Relaxed structures from a DFT study of an adlayer of Cp on Ni/Si-terminated NiSi(010) (axes b < a < c)

They can include metastable forms and reference structures, such as a clean host or a free molecule. Learned potentials proposed many of the starting structures, and made any amorphous part.

A slab (C15H15Ni40Si40), relaxed in rev-vdW-DF2 with the first 32 atoms held:
110
Lattice="11.2008 0 0 -5.6004 10.3126 0 0 0 25" pbc="T T F"
Ni 1.742 0.04 6
Ni 7.342 0.04 6
Si -0.473 0.931 6
Si 5.128 0.931 6
Ni 1.058 2.618 6
Ni 6.659 2.618 6
Si 3.273 3.509 6
Si 8.873 3.509 6
Ni 1.742 5.196 6
Ni 7.343 5.196 6
Si -0.473 6.087 6
Si 5.128 6.087 6
Ni 1.058 7.774 6
Ni 6.659 7.774 6
Si -2.328 8.666 6
Si 3.273 8.666 6
Si 2.328 1.647 7.682
Si 7.928 1.647 7.682
Ni -1.058 2.538 7.682
Ni 4.542 2.538 7.682
Si 0.473 4.225 7.682
Si 6.073 4.225 7.682
Ni -1.742 5.117 7.682
Ni 3.858 5.117 7.682
Si -3.273 6.803 7.682
Si 2.328 6.803 7.682
Ni -1.058 7.695 7.682
Ni 4.542 7.695 7.682
Si 0.473 9.382 7.682
Si 6.073 9.382 7.682
Ni -1.742 10.273 7.682
Ni 3.858 10.273 7.682
Si -0.433 0.972 9.298
Si 3.282 3.522 9.345
Si 5.168 6.051 9.311
Ni 1.016 7.772 9.321
Si -2.319 8.664 9.349
Si 3.203 8.679 9.3
Ni 1.782 0.057 9.358
Ni 7.326 0.075 9.387
Si 5.134 0.922 9.357
Ni 6.644 2.64 9.352
Ni 1.082 2.653 9.416
Si 8.869 3.529 9.361
Ni 1.709 5.217 9.383
Ni 7.348 5.19 9.408
Si -0.53 6.067 9.399
Ni 6.688 7.759 9.375
Ni 9.469 0.021 10.912
Ni 4.526 7.674 10.861
Si 5.975 9.399 10.895
Si 2.46 1.667 11.024
Ni -1.096 2.535 11.03
Ni 4.562 2.501 11.03
Si 0.384 4.251 11.028
Ni 3.846 5.128 10.969
Si 2.339 6.887 11.023
Ni -1.074 7.67 11.032
Si 7.881 1.736 11.071
Si 6.036 4.189 11.078
Si -3.253 6.751 11.101
Si 0.51 9.279 11.059
Ni -1.67 10.242 11.068
Ni -1.753 5.082 11.243
Ni 1.69 0.058 12.335
Ni 7.491 0.046 12.427
Ni 6.553 7.84 12.425
Ni 1.092 2.666 12.487
Ni 1.643 5.329 12.456
Si -0.399 0.905 12.58
Si 3.17 3.629 12.604
Si 5.115 6.109 12.583
Si -2.493 8.667 12.606
Si 3.45 8.703 12.592
Ni 7.292 5.166 12.701
Si 5.31 0.63 12.808
Ni 6.531 2.612 12.826
Si 8.814 3.359 12.768
Si -0.437 6.287 12.806
Ni 1.315 7.884 12.807
C 4.123 3.883 14.276
C 4.79 5.296 14.292
C -1.622 8.536 14.29
C -0.641 1.472 14.381
C -0.592 9.711 14.394
C 0.668 2.259 14.499
C 9.487 2.552 14.506
C 5.259 2.911 14.521
C 6.278 5.044 14.517
C -0.86 7.191 14.499
C 0.717 9.001 14.618
C 6.457 3.627 14.742
H 1.568 1.732 14.833
C 0.566 7.623 14.763
H 8.58 2.156 14.973
H 4.331 5.979 15.024
H 1.597 9.541 14.975
H 10.444 0.683 15.146
H 5.064 1.991 15.073
C 0.322 3.539 15.074
H 3.383 3.795 15.092
H 6.864 5.768 15.096
H -2.397 8.648 15.066
C -1.038 3.688 15.159
H 1.298 6.973 15.246
H 4.769 0.031 15.269
H 7.29 3.248 15.326
H -1.299 6.584 15.304
H 1.054 4.284 15.393
H -1.558 4.569 15.536

A slab (C20H20Ni40Si40), relaxed in rev-vdW-DF2 with the first 32 atoms held:
120
Lattice="11.2008 0 0 -5.6004 10.3126 0 0 0 25" pbc="T T F"
Ni 1.742 0.04 6
Ni 7.342 0.04 6
Si -0.473 0.931 6
Si 5.128 0.931 6
Ni 1.058 2.618 6
Ni 6.659 2.618 6
Si 3.273 3.509 6
Si 8.873 3.509 6
Ni 1.742 5.196 6
Ni 7.343 5.196 6
Si -0.473 6.087 6
Si 5.128 6.087 6
Ni 1.058 7.774 6
Ni 6.659 7.774 6
Si -2.328 8.666 6
Si 3.273 8.666 6
Si 2.328 1.647 7.682
Si 7.928 1.647 7.682
Ni -1.058 2.538 7.682
Ni 4.542 2.538 7.682
Si 0.473 4.225 7.682
Si 6.073 4.225 7.682
Ni -1.742 5.117 7.682
Ni 3.858 5.117 7.682
Si -3.273 6.803 7.682
Si 2.328 6.803 7.682
Ni -1.058 7.695 7.682
Ni 4.542 7.695 7.682
Si 0.473 9.382 7.682
Si 6.073 9.382 7.682
Ni -1.742 10.273 7.682
Ni 3.858 10.273 7.682
Ni 1.765 0.021 9.343
Si -0.416 0.947 9.297
Si 5.16 0.924 9.322
Si 8.844 3.552 9.319
Si 3.233 8.63 9.321
Ni 7.33 0.032 9.363
Ni 6.651 2.64 9.371
Ni 1.077 2.657 9.354
Si 3.289 3.53 9.361
Ni 1.74 5.223 9.351
Ni 7.33 5.232 9.382
Si -0.516 6.135 9.377
Si 5.117 6.067 9.365
Ni 1.046 7.784 9.387
Ni 6.668 7.779 9.374
Si -2.315 8.63 9.377
Ni -1.083 2.578 10.928
Ni 3.847 10.287 10.89
Si 2.405 1.61 10.959
Si 7.985 1.665 10.986
Ni 4.586 2.522 11.025
Si 0.426 4.309 11.016
Ni 4.577 7.686 10.979
Ni -1.707 10.26 10.991
Si 6.078 4.24 11.095
Ni 3.859 5.065 11.133
Ni -1.775 5.156 11.089
Si 2.28 6.676 11.109
Si -3.292 6.826 11.122
Si 6.075 9.396 11.069
Ni -1.078 7.733 11.174
Si 0.515 9.354 11.166
Ni 1.024 2.639 12.302
Si 3.181 8.674 12.367
Si -0.51 1.014 12.525
Si 5.231 0.94 12.584
Ni 6.733 2.601 12.578
Si 8.857 3.501 12.638
Si -0.441 6.111 12.639
Si 5.188 6.19 12.579
Ni 7.45 0.096 12.726
Ni 1.598 0.192 12.661
Si 3.189 3.292 12.709
Ni 7.311 5.204 12.728
Ni 6.766 7.904 12.704
Ni 1.718 5.074 12.778
Ni 1.178 7.751 12.767
Si -2.328 8.923 12.784
C 4.37 0.903 14.274
C 9.829 1.196 14.251
C 3.38 2.111 14.318
C 9.049 2.544 14.323
C 8.793 0.144 14.497
C 2.048 1.435 14.463
C 7.573 2.155 14.467
C 5.108 6.258 14.531
C -2.019 9.893 14.508
C 0.612 4.971 14.643
C 6.052 5.128 14.64
C -0.422 6.053 14.568
C 2.154 0.055 14.656
C 7.529 0.708 14.701
H 5.713 4.098 14.695
H 1.176 1.999 14.8
H 0.346 3.929 14.809
C 0.367 7.316 14.766
C 5.94 7.466 14.755
C 1.88 5.542 14.871
C 7.349 5.62 14.883
C 1.716 6.986 14.927
H 5.528 8.458 14.927
H 3.465 9.478 14.895
H -0.59 1.141 15.029
H 4.128 6.189 14.993
C 7.264 7.064 14.955
H -0.079 8.283 14.98
H 5.11 1.04 15.071
H 6.952 2.773 15.125
H -1.343 5.928 15.142
H 6.722 0.186 15.214
H 3.579 2.744 15.206
H 9.406 3.168 15.162
H 2.739 4.993 15.249
H 8.191 5.024 15.225
H -3.11 7.706 15.248
H 2.494 7.679 15.239
H -4.207 9.784 15.174
H -1.657 9.339 15.392

A slab (C20H20Ni40Si40), relaxed in rev-vdW-DF2 with the first 32 atoms held:
120
Lattice="11.2008 0 0 -5.6004 10.3126 0 0 0 25" pbc="T T F"
Ni 1.742 0.04 6
Ni 7.342 0.04 6
Si -0.473 0.931 6
Si 5.128 0.931 6
Ni 1.058 2.618 6
Ni 6.659 2.618 6
Si 3.273 3.509 6
Si 8.873 3.509 6
Ni 1.742 5.196 6
Ni 7.343 5.196 6
Si -0.473 6.087 6
Si 5.128 6.087 6
Ni 1.058 7.774 6
Ni 6.659 7.774 6
Si -2.328 8.666 6
Si 3.273 8.666 6
Si 2.328 1.647 7.682
Si 7.928 1.647 7.682
Ni -1.058 2.538 7.682
Ni 4.542 2.538 7.682
Si 0.473 4.225 7.682
Si 6.073 4.225 7.682
Ni -1.742 5.117 7.682
Ni 3.858 5.117 7.682
Si -3.273 6.803 7.682
Si 2.328 6.803 7.682
Ni -1.058 7.695 7.682
Ni 4.542 7.695 7.682
Si 0.473 9.382 7.682
Si 6.073 9.382 7.682
Ni -1.742 10.273 7.682
Ni 3.858 10.273 7.682
Si -0.467 0.893 9.341
Si 5.143 0.909 9.342
Si 3.264 3.517 9.343
Si 8.825 3.514 9.311
Si -0.443 6.112 9.316
Si 5.13 6.083 9.342
Si -2.35 8.674 9.319
Si 3.249 8.684 9.318
Ni 1.74 0.042 9.389
Ni 7.343 0.054 9.369
Ni 1.069 2.615 9.371
Ni 6.645 2.613 9.376
Ni 1.74 5.227 9.39
Ni 7.317 5.219 9.381
Ni 1.072 7.818 9.389
Ni 6.655 7.794 9.375
Ni -1.076 2.482 10.912
Ni -1.768 5.167 10.948
Ni -1.04 7.718 10.948
Ni 4.527 7.687 10.949
Si 2.426 1.619 11
Si 7.97 1.61 11.047
Ni 4.55 2.498 11.03
Si 0.337 4.24 10.955
Si 5.985 4.207 11.016
Ni 3.841 5.123 11.026
Ni -1.685 10.222 11.046
Si -3.231 6.892 11.061
Si 2.36 6.878 11.097
Si 0.516 9.404 11.128
Si 6.019 9.374 11.061
Ni 3.86 10.218 11.079
Ni 1.048 2.661 12.344
Ni 1.645 5.219 12.41
Ni 7.315 5.216 12.412
Ni 1.722 0.112 12.526
Si 8.89 3.554 12.505
Ni 6.719 2.691 12.595
Si 3.124 3.536 12.639
Si -0.451 6.115 12.599
Si 5.203 6.118 12.589
Ni 6.667 7.895 12.646
Si -0.45 1.026 12.67
Si 5.157 0.979 12.666
Ni 1.06 7.879 12.71
Si -2.367 8.661 12.677
Si 3.229 8.65 12.741
Ni 7.352 0.138 12.799
H 3.071 0.997 13.73
H 4.995 3.376 14.108
C 4.063 1.406 14.236
C 9.733 1.386 14.315
C 9.168 2.84 14.257
C 3.977 2.94 14.301
C 4.353 6.425 14.343
C -1.35 6.472 14.343
C -1.472 8.013 14.275
C 4.191 7.958 14.279
C -0.001 8.391 14.448
C 5.657 8.384 14.423
C 8.512 0.516 14.545
C 7.658 2.715 14.46
H -2.284 5.91 14.478
H 3.428 5.851 14.485
C 7.358 1.318 14.683
H 0.231 9.426 14.697
H 5.87 9.432 14.655
H -1.531 3.524 14.958
H 7.132 3.483 15.036
H 2.993 9.917 15.133
H 6.447 1.007 15.201
H 10.44 1.28 15.157
H 3.642 8.244 15.206
H -2.054 8.353 15.162
C -0.225 6.236 15.267
C 5.48 6.235 15.281
C 0.589 7.345 15.258
C 6.262 7.364 15.263
C 3.952 0.975 15.621
C 3.541 3.228 15.673
H 0.014 5.271 15.718
H 5.726 5.292 15.771
H 1.555 7.423 15.76
H -3.981 7.474 15.774
H -1.639 10.249 15.95
H 3.309 4.221 16.059
C 3.582 2.061 16.428
H 3.352 1.994 17.492

A slab (C20H20Ni40Si40), relaxed in rev-vdW-DF2 with the first 32 atoms held:
120
Lattice="11.2008 0 0 -5.6004 10.3126 0 0 0 25" pbc="T T F"
Ni 1.742 0.04 6
Ni 7.342 0.04 6
Si -0.473 0.931 6
Si 5.128 0.931 6
Ni 1.058 2.618 6
Ni 6.659 2.618 6
Si 3.273 3.509 6
Si 8.873 3.509 6
Ni 1.742 5.196 6
Ni 7.343 5.196 6
Si -0.473 6.087 6
Si 5.128 6.087 6
Ni 1.058 7.774 6
Ni 6.659 7.774 6
Si -2.328 8.666 6
Si 3.273 8.666 6
Si 2.328 1.647 7.682
Si 7.928 1.647 7.682
Ni -1.058 2.538 7.682
Ni 4.542 2.538 7.682
Si 0.473 4.225 7.682
Si 6.073 4.225 7.682
Ni -1.742 5.117 7.682
Ni 3.858 5.117 7.682
Si -3.273 6.803 7.682
Si 2.328 6.803 7.682
Ni -1.058 7.695 7.682
Ni 4.542 7.695 7.682
Si 0.473 9.382 7.682
Si 6.073 9.382 7.682
Ni -1.742 10.273 7.682
Ni 3.858 10.273 7.682
Ni 1.754 0.005 9.344
Ni 7.355 0.005 9.345
Si -0.425 0.927 9.309
Si 5.176 0.927 9.31
Ni 1.056 2.655 9.339
Ni 6.656 2.655 9.339
Si 3.259 3.555 9.338
Si 8.86 3.555 9.338
Ni 1.739 5.243 9.366
Ni 7.339 5.243 9.366
Si -0.515 6.118 9.392
Si 5.086 6.118 9.391
Ni 1.062 7.772 9.394
Ni 6.663 7.772 9.394
Si -2.326 8.602 9.369
Si 3.274 8.602 9.369
Si 2.409 1.634 10.92
Si 8.01 1.633 10.92
Ni -1.057 2.557 10.947
Ni 4.544 2.557 10.947
Ni -1.739 10.239 10.93
Ni 3.861 10.239 10.93
Si 0.45 4.297 11.03
Si 6.05 4.297 11.031
Ni -1.744 5.108 11.136
Ni 3.857 5.109 11.136
Si -3.276 6.765 11.142
Si 2.324 6.766 11.142
Si 0.485 9.349 11.09
Si 6.086 9.35 11.089
Ni -1.071 7.706 11.155
Ni 4.529 7.707 11.154
Ni 1.064 2.635 12.328
Ni 6.664 2.635 12.327
Si -0.418 0.957 12.479
Si 5.182 0.957 12.479
Ni 1.7 0.173 12.585
Ni 7.3 0.173 12.585
Si -0.37 6.137 12.638
Si 5.231 6.139 12.638
Si 3.234 3.31 12.693
Si 8.834 3.309 12.694
Ni 1.204 7.856 12.723
Ni 6.804 7.858 12.721
Ni 1.763 5.09 12.757
Ni 7.363 5.09 12.757
Si -2.28 8.889 12.765
Si 3.321 8.889 12.765
C 4.428 0.899 14.217
C 10.029 0.898 14.217
C 3.449 2.112 14.304
C 9.049 2.111 14.305
C 2.114 1.44 14.419
C 7.715 1.438 14.419
C -1.961 9.892 14.469
C 3.641 9.89 14.468
C 2.212 0.054 14.596
C 7.813 0.052 14.596
C 0.65 4.972 14.626
C 6.247 4.973 14.627
C -0.349 6.08 14.575
C 5.252 6.085 14.575
H 1.241 2.005 14.749
H 6.841 2.003 14.75
H 0.353 3.932 14.757
H 5.946 3.934 14.756
C 0.465 7.311 14.805
C 6.071 7.312 14.805
C 1.932 5.509 14.87
C 7.531 5.504 14.872
H -0.375 0.994 14.967
H 5.224 0.995 14.968
C 1.8 6.95 14.969
C 7.404 6.945 14.972
H 0.03 8.288 14.995
H 5.639 8.291 14.995
H -1.281 5.97 15.129
H 4.32 5.979 15.129
H -4.159 9.776 15.09
H 1.442 9.774 15.09
H 3.646 2.731 15.203
H 9.246 2.73 15.204
H 2.784 4.933 15.219
H 8.381 4.925 15.221
H -2.985 7.613 15.252
H 2.609 7.62 15.251
H 3.998 9.349 15.362
H -1.604 9.351 15.363

A slab (C25H25Ni40Si40), relaxed in rev-vdW-DF2 with the first 32 atoms held:
130
Lattice="11.2008 0 0 -5.6004 10.3126 0 0 0 25" pbc="T T F"
Ni 1.742 0.04 6
Ni 7.342 0.04 6
Si -0.473 0.931 6
Si 5.128 0.931 6
Ni 1.058 2.618 6
Ni 6.659 2.618 6
Si 3.273 3.509 6
Si 8.873 3.509 6
Ni 1.742 5.196 6
Ni 7.343 5.196 6
Si -0.473 6.087 6
Si 5.128 6.087 6
Ni 1.058 7.774 6
Ni 6.659 7.774 6
Si -2.328 8.666 6
Si 3.273 8.666 6
Si 2.328 1.647 7.682
Si 7.928 1.647 7.682
Ni -1.058 2.538 7.682
Ni 4.542 2.538 7.682
Si 0.473 4.225 7.682
Si 6.073 4.225 7.682
Ni -1.742 5.117 7.682
Ni 3.858 5.117 7.682
Si -3.273 6.803 7.682
Si 2.328 6.803 7.682
Ni -1.058 7.695 7.682
Ni 4.542 7.695 7.682
Si 0.473 9.382 7.682
Si 6.073 9.382 7.682
Ni -1.742 10.273 7.682
Ni 3.858 10.273 7.682
Si -0.467 0.954 9.344
Si 5.172 0.957 9.296
Si 3.241 3.505 9.324
Si 5.154 6.102 9.318
Ni 6.654 7.785 9.336
Si -2.351 8.646 9.329
Si 3.268 8.637 9.345
Ni 7.356 0.044 9.354
Ni 1.721 0.054 9.37
Ni 6.685 2.645 9.369
Ni 1.042 2.653 9.366
Si 8.905 3.538 9.382
Ni 1.734 5.207 9.39
Ni 7.351 5.202 9.398
Si -0.474 6.059 9.371
Ni 1.071 7.778 9.38
Ni 3.805 0.011 10.88
Ni 3.868 5.104 10.946
Si 8.011 1.633 11.013
Si 2.317 1.708 11.041
Ni 4.506 2.546 11.005
Si 6.014 4.227 11.045
Si -3.257 6.797 11.046
Ni 4.536 7.644 11.045
Ni -1.017 7.652 11.003
Si 6.043 9.34 11.039
Si 0.434 9.411 11.036
Ni 3.865 10.232 10.978
Ni -1.043 2.561 11.072
Si 0.483 4.269 11.126
Si 2.376 6.794 11.064
Ni -1.682 5.114 11.169
Si -2.374 8.709 12.385
Si 5.116 0.906 12.503
Ni 6.7 2.621 12.493
Ni 7.338 5.191 12.49
Ni 1.142 7.877 12.525
Ni 1.772 0.088 12.587
Ni 7.322 0.1 12.618
Si -0.417 0.928 12.569
Ni 1.1 2.653 12.622
Si 3.222 3.573 12.654
Ni 1.742 5.34 12.708
Si 5.219 6.079 12.687
Ni 6.711 7.833 12.708
Si 3.31 8.765 12.725
Si 8.838 3.471 12.759
Si -0.431 6.205 12.81
C 4.301 5.434 14.248
C 10.593 0.119 14.282
H 0.61 3.708 14.258
C 4.207 3.907 14.335
C 4.437 8.98 14.326
C 0.903 0.017 14.444
C 6.469 1.262 14.361
H 5.179 3.411 14.38
H 7.724 6.322 14.404
H -1.176 7.698 14.386
C 5.028 0.838 14.465
H 6.796 2.314 14.454
C 2.834 5.793 14.515
C 5.672 8.12 14.485
C -1.632 3.402 14.59
C -1.216 6.61 14.617
C -4.378 8.933 14.609
H -1.833 4.491 14.733
H 2.601 6.843 14.722
C 7.275 0.175 14.789
H 4.287 1.559 14.816
C -0.183 3.205 14.843
H 1.435 0.773 15.027
H 10.119 0.776 15.016
H 8.307 0.293 15.096
H 4.895 5.712 15.148
C -2.603 6.294 15.064
H 5.633 7.221 15.093
H -3.46 8.591 15.085
C -0.517 9.849 15.135
H 3.787 8.837 15.209
C 0.786 9.465 15.304
C 3.259 3.713 15.452
C 2.444 4.805 15.518
H -1.397 9.305 15.471
C 8.927 2.819 15.796
H 1.128 8.552 15.784
C -0.418 6.41 15.851
H 0.65 6.582 15.906
H 3.149 2.796 16.032
H 7.862 2.859 16.014
C -0.012 2.64 16.079
H 1.584 4.884 16.177
C -2.6 6.012 16.399
H 0.939 2.439 16.57
C 9.894 2.4 16.667
C -1.239 6.079 16.888
H 7.728 5.746 16.997
H 9.721 1.983 17.659
H -0.931 5.893 17.917

A slab (C25H25Ni40Si40), relaxed in rev-vdW-DF2 with the first 32 atoms held:
130
Lattice="11.2008 0 0 -5.6004 10.3126 0 0 0 25" pbc="T T F"
Ni 1.742 0.04 6
Ni 7.342 0.04 6
Si -0.473 0.931 6
Si 5.128 0.931 6
Ni 1.058 2.618 6
Ni 6.659 2.618 6
Si 3.273 3.509 6
Si 8.873 3.509 6
Ni 1.742 5.196 6
Ni 7.343 5.196 6
Si -0.473 6.087 6
Si 5.128 6.087 6
Ni 1.058 7.774 6
Ni 6.659 7.774 6
Si -2.328 8.666 6
Si 3.273 8.666 6
Si 2.328 1.647 7.682
Si 7.928 1.647 7.682
Ni -1.058 2.538 7.682
Ni 4.542 2.538 7.682
Si 0.473 4.225 7.682
Si 6.073 4.225 7.682
Ni -1.742 5.117 7.682
Ni 3.858 5.117 7.682
Si -3.273 6.803 7.682
Si 2.328 6.803 7.682
Ni -1.058 7.695 7.682
Ni 4.542 7.695 7.682
Si 0.473 9.382 7.682
Si 6.073 9.382 7.682
Ni -1.742 10.273 7.682
Ni 3.858 10.273 7.682
Ni 6.644 2.606 9.348
Si 3.221 3.521 9.299
Si 8.84 3.529 9.336
Si 5.135 6.123 9.336
Ni 1.75 0.003 9.368
Ni 7.352 0.044 9.382
Si -0.47 0.877 9.361
Si 5.143 0.883 9.357
Ni 1.038 2.6 9.358
Ni 1.724 5.239 9.352
Ni 7.352 5.223 9.358
Si -0.507 6.14 9.377
Ni 1.054 7.819 9.363
Ni 6.675 7.795 9.359
Si -2.27 8.666 9.394
Si 3.306 8.688 9.383
Ni -1.104 2.495 10.95
Ni 4.525 2.52 10.934
Si 5.987 4.226 10.935
Si 0.328 4.256 10.907
Si 2.399 1.586 10.968
Ni 3.83 5.131 10.954
Si -3.257 6.84 11.048
Si 2.36 6.893 11.024
Si 7.892 1.62 11.1
Ni -1.722 5.161 11.127
Ni 4.55 7.665 11.119
Si 6.093 9.302 11.105
Si 0.498 9.382 11.124
Ni -1.687 10.255 11.112
Ni 3.862 10.289 11.121
Ni -1.035 7.678 11.172
Ni 1.055 2.693 12.285
Ni 1.657 5.24 12.325
Ni 7.326 5.173 12.406
Si 3.118 3.537 12.479
Ni 1.727 0.111 12.568
Si -0.349 0.973 12.627
Ni 6.638 2.745 12.583
Si 8.819 3.502 12.581
Si -2.417 8.692 12.624
Si 3.25 8.753 12.649
Si 5.136 5.868 12.692
Ni 6.616 7.646 12.724
Ni 1.112 7.78 12.717
Ni 7.182 0.115 12.795
Si 5.036 1.147 12.766
Si -0.385 6.079 12.909
H 0.22 2.794 13.883
H 8.515 1.875 13.959
C 3.875 3.474 14.21
C -0.556 2.015 14.295
C 9.27 2.646 14.304
C 4.87 4.678 14.303
C 6.199 3.992 14.426
C 4.648 2.145 14.456
H -3.099 6.447 14.525
C -3.444 7.478 14.517
C -2.498 8.638 14.547
C 6.074 2.605 14.589
H -1.285 4.638 14.63
C 2.185 7.63 14.601
C 3.24 8.68 14.58
H 1.374 4.401 14.687
H 2.409 6.576 14.729
H 7.073 4.542 14.786
C 0.926 8.236 14.784
C 2.495 9.951 14.819
C -0.608 5.475 14.874
C 6.462 7.918 14.867
C 1.126 9.671 14.902
C -3.384 9.798 14.854
H 2.577 0.497 15.036
H 3.072 3.576 14.955
H 6.82 2 15.1
H -1.57 8.543 15.115
H 4.151 8.504 15.148
C -4.676 9.34 15.059
H 8.585 0.531 15.193
H 4.667 5.297 15.2
H 5.646 7.277 15.189
H 0.048 7.72 15.151
H 5.96 0.033 15.278
H 4.281 1.593 15.338
C 0.699 4.947 15.344
H 5.674 9.959 15.327
C -0.159 1.899 15.693
C 9.006 2.935 15.722
H 0.825 1.584 16.034
H 8.109 3.398 16.125
C -1.147 6.125 16.113
H -2.135 6.556 16.229
C -1.141 2.469 16.503
C 0.904 5.265 16.653
C -0.255 5.973 17.136
H 1.787 5.014 17.243
H -1.077 2.572 17.586
H -0.404 6.321 18.158
